Relaxed structures: amorphous Ta36Al35Hf29 oxide

A learned potential made each cell by melting and quenching, and DFT then relaxed it at 0 K.

A cell of the glass, with its volume free (Al12Hf10O68Ta12), relaxed in r2SCAN+rVV10:
102
Lattice="10.8275 0 0 0 10.8275 0 0 0 10.8275" pbc="T T T"
O 4.697 1.335 0.189
Al 9.236 2.687 0.181
Al 7.772 10.608 0.231
O 8.244 1.352 0.351
Al 1.167 3.108 0.53
O 8.973 9.366 0.493
Ta 0.956 6.675 0.681
O 8.455 4.135 0.821
O 1.119 8.707 0.81
O 1.288 0.466 0.946
O 9.825 7.136 0.915
O 1.146 4.807 1.096
O 5.208 7.231 1.203
O 6.332 9.924 1.171
Ta 6.772 4.576 1.343
O 10.584 2.48 1.386
O 4.605 4.54 1.387
O 2.614 2.826 1.467
O 2.897 6.533 1.542
Hf 7.048 8.069 1.557
Ta 4.508 2.326 1.749
O 6.338 2.815 1.93
Hf 10.295 8.733 2.165
Al 0.393 1.172 2.48
O 7.334 6.053 2.478
Hf 2.754 4.692 2.644
O 0.601 7.134 2.729
Al 4.171 7.425 2.671
O 9.915 10.795 2.739
O 4.42 0.734 2.845
O 3.288 8.922 2.832
O 8.274 8.823 3.017
O 3.899 3.201 3.522
O 5.72 8.162 3.477
O 1.491 0.099 3.663
O 4.007 5.985 3.696
Ta 3.326 10.426 3.855
O 7.84 1.079 4.138
O 0.341 2.17 4.082
O 1.446 4.829 4.093
Al 7.999 5.563 4.074
O 7.298 3.977 4.244
O 9.708 5.395 4.247
Ta 8.902 10.251 4.308
O 10.248 8.727 4.407
Hf 0.367 6.936 4.851
Hf 10.793 3.908 5.114
Al 3.953 2.786 5.199
O 7.463 6.776 5.212
O 2.199 7.286 5.155
Al 0.991 0.972 5.313
Ta 7.363 2.435 5.309
Ta 6.248 8.133 5.275
O 2.925 1.343 5.417
Al 3.454 6.116 5.388
O 4.237 9.901 5.409
O 7.41 9.692 5.589
O 10.017 0.162 5.687
O 5.569 2.327 5.67
O 3.608 4.383 5.88
O 4.753 7.199 5.954
O 9.031 3.231 6.083
O 0.388 5.36 6.402
O 1.522 10.447 6.389
O 0.58 2.342 6.802
O 0.251 7.752 6.972
O 7.803 1.316 7.105
Ta 3.409 0.055 7.179
Hf 10.747 9.673 7.386
O 3.192 6.287 7.482
O 6.183 8.315 7.487
O 5.207 0.232 7.556
Ta 9.506 2.12 7.745
O 3.492 2.422 7.711
Al 4.343 7.733 7.683
Hf 7.053 10.224 7.724
O 5.683 4.954 7.757
O 3.329 9.131 7.831
Ta 3.884 4.309 7.887
Hf 1.203 6.215 8.054
O 1.877 4.298 8.189
O 8.817 9.267 8.186
Al 1.73 2.452 8.319
O 10.19 0.594 8.432
O 8.614 6.524 8.414
O 2.233 0.565 8.79
Hf 6.756 6.355 8.823
O 9.107 3.103 9.223
O 4.853 7.162 9.323
O 0.523 9.189 9.259
O 0.048 6.449 9.724
Hf 9.335 7.865 9.726
O 6.62 10.453 9.661
O 0.846 2.619 9.783
O 3.866 4.462 9.799
O 2.386 6.667 10.027
O 7.408 7.572 10.433
Ta 1.806 10.173 10.405
O 6.25 5.231 10.469
O 3.602 9.702 10.618
Al 5.157 10.495 10.747
Ta 4.123 6.075 10.759

A cell of the glass, with its volume free (Al12Hf10O68Ta12), relaxed in r2SCAN+rVV10:
102
Lattice="10.9327 0 0 0 10.9327 0 0 0 10.9327" pbc="T T T"
O 2.669 4.883 0.044
O 4.774 6.837 0.026
O 9.869 1.374 0.176
Al 6.609 6.456 0.326
O 0.161 6.559 0.281
O 7.337 8.19 0.481
Ta 9.599 3.189 0.599
O 7.936 10.453 0.652
O 4.937 9.682 0.799
Al 1.119 5.307 0.938
O 0.23 3.845 1.288
O 5.845 5.067 1.374
Ta 9.882 10.665 1.437
O 8.072 6.037 1.495
Ta 3.967 5.42 1.551
O 2.497 8.637 1.609
Al 2.305 10.42 1.596
Ta 6.432 9.793 1.785
O 0.678 10.888 1.941
O 8.308 3.141 2.007
Al 8.374 7.602 2.246
O 2.009 5.964 2.288
O 9.619 8.906 2.492
O 6.412 0.528 2.577
O 3.749 3.941 2.648
O 4.296 6.962 2.619
O 3.31 0.399 2.67
O 9.11 0.731 2.943
O 6.813 8.259 2.877
Al 7.444 1.847 3.032
Hf 7.28 4.821 2.964
O 6.165 3.143 3.321
Hf 2.408 7.57 3.466
O 4.901 9.37 3.647
Al 4.543 3.062 3.934
O 8.746 6.949 3.899
Al 5.434 7.637 4.024
O 6.24 6.044 4.123
O 2.119 9.489 4.182
Ta 3.657 10.544 4.341
Hf 9.912 8.466 4.598
O 7.785 1.859 4.745
O 4.219 1.487 4.83
O 8.182 4.541 4.839
O 0.716 7.263 4.78
O 8.411 9.78 4.77
O 3.775 7.08 4.932
Ta 9.211 0.521 5.083
O 10.229 2.242 5.55
O 4.031 3.878 5.486
Hf 7.634 6.298 5.733
O 6.368 8.098 5.741
O 10.719 10.256 5.717
O 3.91 9.654 6.229
O 1.934 2.197 6.319
Al 3.647 2.323 6.299
Hf 8.393 3.123 6.294
O 10.873 4.636 6.276
O 9.415 7.326 6.267
Hf 3.97 5.734 6.457
O 5.931 5.562 6.654
Ta 0.222 6.426 6.678
O 8.504 0.847 6.797
O 2.116 6.466 7.015
Ta 0.417 2.847 7.182
O 6.586 2.846 7.206
Ta 5.601 9.076 7.223
O 6.09 10.864 7.187
O 8.186 5.113 7.488
Al 0.256 10.243 7.48
O 4.444 7.425 7.586
O 0.58 8.425 7.582
Hf 2.689 8.502 7.666
O 4.204 1.595 7.766
O 0.118 1.055 7.991
O 2.017 10.451 8.013
O 9.441 2.816 8.054
Al 9.294 0.985 8.393
Hf 6.181 4.529 8.431
O 4.078 4.578 8.356
O 1.305 3.859 8.5
O 10.599 6.134 8.507
O 9.641 10.052 8.532
Ta 6.154 1.388 8.594
O 6.838 8.857 8.713
O 4.141 9.431 8.914
Al 8.853 5.757 9.079
Ta 3.229 0.547 9.272
O 7.777 0.573 9.294
Al 2.778 3.923 9.433
O 8.961 7.582 9.465
O 2.138 7.851 9.579
O 6.183 2.98 9.673
O 7.08 5.802 9.696
Hf 0.086 7.801 9.769
Ta 8.256 9.368 9.837
O 5.044 0.603 9.895
O 2.76 2.219 9.911
O 9.203 4.368 10.209
Hf 3.662 8.481 10.755
O 2.57 10.51 10.79
O 10.171 9.379 10.88

A cell of the glass, with its volume free (Al12Hf10O68Ta12), relaxed in r2SCAN+rVV10:
102
Lattice="10.9071 0 0 0 10.9071 0 0 0 10.9071" pbc="T T T"
O 1.23 9.214 0.226
O 3.522 8.316 0.265
O 10.745 1.767 0.581
O 9.651 9.921 0.605
O 4.894 4.598 0.757
Ta 7.96 10.599 0.911
Ta 4.172 6.592 1.023
O 2.591 5.521 1.326
O 5.977 6.81 1.442
O 8.368 5.36 1.515
Al 0.916 6 1.462
O 2.102 2.996 1.701
O 7.139 9.118 1.698
Ta 7.781 7.265 1.845
Ta 2.314 8.931 1.829
O 7.868 1.145 1.967
Ta 3.852 3.589 2.027
O 2.581 10.768 1.966
Ta 0.195 2.745 2.099
O 0.932 7.582 2.237
O 0.022 4.802 2.397
O 4.783 2.096 2.573
O 3.62 7.762 2.57
O 9.484 7.808 2.593
O 9.284 2.982 2.731
O 0.612 1.544 3.427
O 4.787 10.124 3.394
Al 1.837 0.329 3.494
O 3.961 4.633 3.543
Al 8.04 1.906 3.565
Hf 9.026 4.82 3.554
O 7.534 6.443 3.631
O 1.083 9.616 3.636
Al 5.027 0.925 3.913
Ta 10.808 8.115 4.064
O 6.797 0.733 4.242
O 7.458 3.492 4.353
O 3.133 0.849 4.521
O 1.176 6.92 4.697
O 4.928 7.056 4.734
O 9.151 1.242 4.776
Ta 4.865 8.918 4.789
O 9.601 6.491 4.88
O 6.821 8.86 4.88
O 9.214 9.014 4.896
Al 4.225 5.529 5.045
Al 8.012 7.55 5.004
O 10 4.02 5.269
O 5.067 2.163 5.393
O 3.032 8.734 5.587
Hf 7.957 10.577 5.609
O 2.423 3.424 5.673
Al 3.361 1.989 5.787
O 5.522 4.818 5.979
Ta 6.487 3.292 6.129
O 2.902 5.824 6.23
O 5.059 10.13 6.263
O 0.294 8.517 6.405
Hf 9.601 2.172 6.525
Ta 1.971 7.546 6.474
Hf 9.545 5.448 6.673
O 7.914 6.822 6.678
O 9.737 0.07 6.813
O 7.499 1.469 6.829
O 8.27 3.868 6.987
Ta 2.048 4.257 7.315
O 0.437 2.833 7.427
O 7.446 9.52 7.423
O 3.13 1.723 7.486
O 0.625 5.729 7.482
Al 10.296 9.528 7.532
Al 5.792 9.927 7.809
O 5.913 3.151 8.019
O 3.651 4.384 8.214
O 2.568 7.812 8.255
Hf 7.521 7.579 8.507
O 5.504 0.564 8.595
O 9.383 8.401 8.599
O 9.296 1.943 8.737
O 9.348 5.773 8.75
O 5.55 8.443 8.754
Hf 7.277 1.82 8.913
O 0.334 9.812 8.967
Ta 3.754 1.184 9.126
O 1.378 4.109 9.303
O 6.736 5.807 9.257
Al 0.118 5.376 9.385
Al 3.886 8.126 9.391
O 3.394 10.116 9.372
Hf 5.159 4.449 9.539
Hf 0.154 2.458 9.569
O 1.811 1.153 9.769
Al 1.704 10.307 9.855
O 4.263 6.388 9.978
O 7.375 0.213 10.156
O 4.322 2.542 10.232
O 7.135 3.396 10.22
O 10.1 4.101 10.408
Hf 8.288 5.004 10.43
Hf 10.327 8.436 10.396
O 0.337 6.557 10.712
O 8.405 7.365 10.754

A cell of the glass, with its volume free (Al11Hf10O69Ta13), relaxed in r2SCAN+rVV10:
103
Lattice="11.0214 0 0 0 11.0214 0 0 0 11.0214" pbc="T T T"
O 3.357 8.933 0.263
Hf 10.569 10.398 0.321
O 9.665 3.631 0.487
Ta 6.28 5.316 0.484
Ta 4.949 2.521 0.684
O 0.359 8.426 0.705
O 6.552 1.636 0.808
O 1.275 2.795 0.964
Hf 0.302 4.81 1.061
O 7.298 6.638 1.359
O 3.71 0.283 1.497
O 5.858 4.055 1.928
O 2.075 4.988 1.99
O 0.728 0.22 2.051
O 3.739 2.832 2.139
O 10.17 6.386 2.077
O 9.82 9.644 2.183
Hf 2.111 1.593 2.43
O 9.483 1.458 2.582
O 8.167 4.512 2.726
Ta 10.923 8.058 2.662
O 4.375 6.083 2.839
O 10.797 4.104 3.026
Hf 8.215 6.501 3.1
Al 4.197 10.579 3.112
Ta 3.285 4.547 3.292
O 5.732 0.348 3.363
Ta 9.15 3.065 3.36
O 4.32 8.877 3.381
O 1.446 7.418 3.494
Hf 10.416 10.984 3.632
Al 6.336 3.975 3.703
O 6.994 8.086 3.756
O 1.986 2.952 3.941
Ta 5.246 7.345 3.935
O 2.882 0.326 4.004
O 7.338 2.515 4.036
O 9.496 7.805 4.046
O 6.591 5.681 4.151
O 0.376 9.405 4.318
O 8.614 10.615 4.535
O 4.737 3.664 4.586
O 2.367 5.315 4.711
Ta 6.861 0.524 4.815
Hf 0.652 4.237 4.896
O 0.395 0.975 5.206
O 9.799 3.161 5.155
Hf 1.162 7.916 5.482
Hf 8.115 8.785 5.512
Al 2.063 0.352 5.604
O 0.03 6.039 5.618
O 6.397 9.912 5.587
O 4.795 7.059 5.69
O 5.705 1.592 5.959
Al 4.215 2.849 6.169
O 8.328 6.781 6.166
O 2.126 9.769 6.394
O 8.161 1.324 6.452
O 3.012 1.511 6.594
Hf 10.118 1.837 6.85
O 2.56 7.369 6.798
O 0.693 3.52 6.853
O 7.194 3.946 6.949
O 3.353 4.422 6.921
Al 10.051 6.501 7.014
O 10.681 8.21 6.954
Al 7.496 5.642 7.248
O 8.388 9.425 7.308
Ta 4.145 6.277 7.361
Ta 6.797 2.233 7.536
O 10.609 0.175 7.67
O 4.879 2.548 7.925
O 5.911 6.024 7.851
Al 2.816 9.001 7.873
Al 9.978 9.603 7.919
O 9.024 5.589 8.175
Ta 1.668 4.425 8.269
O 0.513 6.021 8.299
Al 3.506 1.462 8.419
O 9.378 2.848 8.487
O 4.171 7.92 8.564
O 3.446 10.617 8.774
O 2.228 2.613 8.966
O 3.088 5.583 8.99
O 7.03 1.372 9.149
O 1.759 8.299 9.181
O 10.217 9.022 9.596
O 0.453 3.925 9.801
Ta 9.31 4.279 9.772
Ta 0.244 7.418 9.988
O 7.501 4.708 10.181
O 4.024 1.479 10.304
Al 1.091 2.271 10.327
Hf 3.297 7.179 10.333
O 0.767 0.592 10.363
O 10.078 5.987 10.526
O 5.05 3.947 10.577
Al 7.224 0.498 10.652
O 5.889 10.29 10.665
Ta 4.088 10.519 10.69
O 8.827 0.027 10.929
O 1.546 6.335 10.992
O 5.01 6.548 11.017

A cell of the glass, with its volume free (Al12Hf10O68Ta12), relaxed in r2SCAN+rVV10:
102
Lattice="10.7073 0 0 0 10.7073 0 0 0 10.7073" pbc="T T T"
O 7.652 10.292 0.016
Al 5.374 1.547 0.22
O 10.067 2.715 0.273
Al 2.762 2.23 0.673
O 2.389 3.897 0.745
O 3.894 6.043 0.804
O 5.625 3.863 1.265
O 8.117 4.763 1.252
Ta 1.836 5.654 1.254
O 9.9 0.023 1.415
O 6.615 1.431 1.568
Ta 10.677 1.632 1.707
O 4.184 1.662 1.747
O 2.798 9.933 1.731
O 0.146 5.048 1.754
O 8.489 8.744 1.753
O 1.516 7.522 1.874
Ta 7.468 10.33 1.995
Al 4.679 5.186 2.119
O 5.86 9.454 2.181
O 1.802 1.713 2.288
O 6.031 6.31 2.598
Al 3.122 0.6 2.746
Al 5.646 2.648 2.7
O 2.925 5.786 3.025
O 9.723 2.197 3.146
Ta 7.778 5.264 3.086
Al 5.727 8.008 3.175
O 4.39 3.988 3.446
O 7.108 3.402 3.526
O 8.709 6.793 3.549
Ta 2.251 7.873 3.536
O 4.066 8.083 3.667
O 7.879 0.353 3.776
O 1.092 9.271 4.131
O 5.403 1.725 4.205
O 1.168 3.98 4.344
O 9.09 4.468 4.343
O 3.228 0.117 4.399
O 6.834 8.478 4.44
Hf 8.518 2.447 4.665
Ta 2.958 4.655 4.665
O 0.92 1.202 4.809
O 1.637 6.694 4.937
O 6.8 5.724 4.973
Al 7.251 10.133 5.189
Al 10.544 4.777 5.353
O 3.189 2.883 5.478
Hf 8.152 7.259 5.458
Ta 4.485 1.027 5.609
Ta 1.437 10.283 5.755
O 5.646 10.351 5.849
O 4.097 5.51 5.936
O 10.127 3.117 6.044
O 9.998 6.405 6.037
Ta 1.3 2.508 6.148
O 8.056 1.061 6.164
O 2.677 8.856 6.239
O 8.38 9.149 6.168
Al 0.721 7.432 6.33
O 1.429 4.612 6.571
Hf 5.933 5.234 6.62
O 2.711 0.825 6.682
O 6.842 3.485 6.724
O 0.133 9.129 6.672
O 0.281 0.911 7.184
O 7.245 6.594 7.296
O 4.946 1.68 7.505
Hf 9.206 10.431 7.537
O 1.52 6.999 7.81
Ta 7.082 2.039 7.986
Hf 3.305 8.224 8.021
O 5.222 8.682 8.035
O 7.134 0.114 8.168
O 1.996 2.614 8.164
Al 3.367 1.346 8.409
O 8.883 2.097 8.396
Hf 1.897 5.127 8.479
O 3.781 6.165 8.587
O 2.838 10.275 8.801
O 8.271 8.67 8.891
O 0.185 4.072 9.02
Hf 0.123 1.941 9.136
Hf 7.648 6.637 9.288
Ta 6.339 9.513 9.386
O 9.955 10.694 9.365
O 8.249 4.671 9.491
O 5.973 5.416 9.714
O 6.506 2.541 9.774
O 3.867 2.039 9.991
Al 4.682 6.648 10.1
O 3.425 8.178 10.13
O 1.186 5.994 10.218
O 6.185 7.755 10.288
O 5.133 10.594 10.277
O 9.322 6.912 10.407
O 0.746 8.918 10.482
O 1.477 1.092 10.6
Hf 9.927 4.94 10.633
Ta 2.36 9.691 10.622
Al 6.855 4.148 10.651
Hf 9.422 9.074 10.693
